Relaxed point defects in ZnSi11Y16 (P-4)

Each is one defect in a periodic cell, named by the atoms that it adds and removes. Nearby atoms may have rearranged, and its site needn't be the most stable one. Unless it was free, the lattice is the bulk crystal's, which may come from another functional.

Si in place of one Zn atom (Si23Y32Zn), relaxed in r2SCAN:
56
Lattice="-8.795 -8.795 0 -8.795 0 8.795 17.5899 17.5899 -17.5899" pbc="T T T"
Y 9.341 9.389 -17.02
Y 14.823 15.976 -15.976
Y 11.588 11.614 -14.788
Si 8.802 10.989 -14.295
Si 6.583 7.695 -13.187
Si 11.004 14.29 -13.187
Y 12.607 17.016 -12.613
Y 7.174 10.421 -11.558
Y 10.422 11.559 -11.576
Si 7.701 13.195 -10.992
Y 1.627 6.036 -10.408
Y 7.178 7.182 -10.416
Si 4.404 6.613 -9.847
Y 3.813 9.402 -9.41
Y 4.978 12.611 -9.356
Si 2.209 3.305 -8.797
Si 6.598 9.892 -8.787
Y 0.577 0.588 -8.211
Y -0.568 3.835 -8.219
Si 0.007 6.606 -7.69
Y 2.793 5.981 -7.196
Y 6.059 7.167 -7.185
Zn 3.302 8.797 -6.595
Si 5.511 13.202 -6.589
Y -2.736 1.633 -6.005
Si 0.022 2.205 -5.493
Y -0.573 4.976 -4.979
Y 0.547 8.205 -4.964
Si -2.197 -1.092 -4.402
Si 2.201 5.542 -4.409
Y -3.817 -3.811 -3.833
Y -4.983 -0.601 -3.779
Y -3.806 4.98 -3.814
Si -4.391 2.187 -3.342
Y -1.617 1.618 -2.774
Y 1.616 2.784 -2.777
Si -1.096 4.4 -2.197
Si 1.094 8.791 -2.191
Y -1.621 -1.621 -1.632
Y 1.615 6.016 -1.618
Si -4.399 -2.199 -1.103
Y -4.983 0.579 -0.576
Y -3.805 3.82 -0.581
Si -6.594 -5.537 0.015
Si -2.212 1.105 -0.002
Y -9.368 -4.971 0.584
Si -8.773 -2.2 1.098
Y -6.002 -2.773 1.623
Si -5.492 0.002 2.2
Si -3.284 4.393 2.194
Y -11.562 -7.177 2.786
Y -6.002 2.778 2.778
Y -9.363 -3.83 3.824
Y -8.218 -0.584 3.817
Si -13.194 -6.59 5.504
Si -7.7 0.009 6.592

One Zn vacancy (Si22Y32Zn), relaxed in r2SCAN:
55
Lattice="-8.795 -8.795 0 -8.795 0 8.795 17.5899 17.5899 -17.5899" pbc="T T T"
Y 14.788 15.979 -16.016
Y 11.592 11.603 -14.79
Si 8.799 11.003 -14.271
Si 6.623 7.678 -13.235
Si 11.006 14.287 -13.22
Y 4.98 4.98 -12.613
Y 3.845 8.224 -12.619
Y 10.423 11.559 -11.574
Y 7.177 10.451 -11.548
Si 7.724 13.229 -10.947
Y 10.462 14.802 -10.486
Y 7.187 7.195 -10.43
Si 4.422 6.596 -9.897
Y 3.811 9.377 -9.387
Y 4.977 12.616 -9.365
Si 2.19 3.381 -8.789
Si 6.611 9.914 -8.788
Y 0.574 0.585 -8.187
Y -0.575 3.813 -8.181
Y 0.586 9.365 -8.182
Y 2.784 6.027 -7.228
Y 6.04 7.158 -7.208
Zn 3.237 8.782 -6.603
Si 5.582 13.217 -6.602
Y -2.762 1.606 -6.007
Y 2.772 2.805 -6.015
Si 0.008 2.198 -5.475
Y -0.609 4.946 -4.882
Y 0.597 8.246 -4.872
Si 2.16 5.547 -4.451
Si -2.192 -1.092 -4.436
Y -3.854 -3.801 -3.849
Y -4.972 -0.583 -3.81
Si -4.384 2.202 -3.309
Y -1.612 1.621 -2.767
Y 1.616 2.751 -2.754
Si -1.099 4.39 -2.156
Si 1.112 8.8 -2.15
Y -1.653 -1.593 -1.721
Y 1.609 5.999 -1.634
Si -4.407 -2.196 -1.123
Y -4.99 0.586 -0.587
Y -3.792 3.821 -0.587
Si -6.596 -5.546 0.018
Si -2.178 1.021 0.014
Y -9.36 -4.987 0.61
Si -8.78 -2.204 1.095
Y -6.013 -2.771 1.601
Si -5.475 0.006 2.195
Si -3.307 4.394 2.188
Y -11.561 -7.178 2.791
Y -9.381 -3.818 3.835
Y -8.201 -0.586 3.826
Si -13.191 -6.584 5.503
Si -7.715 -0.024 6.626
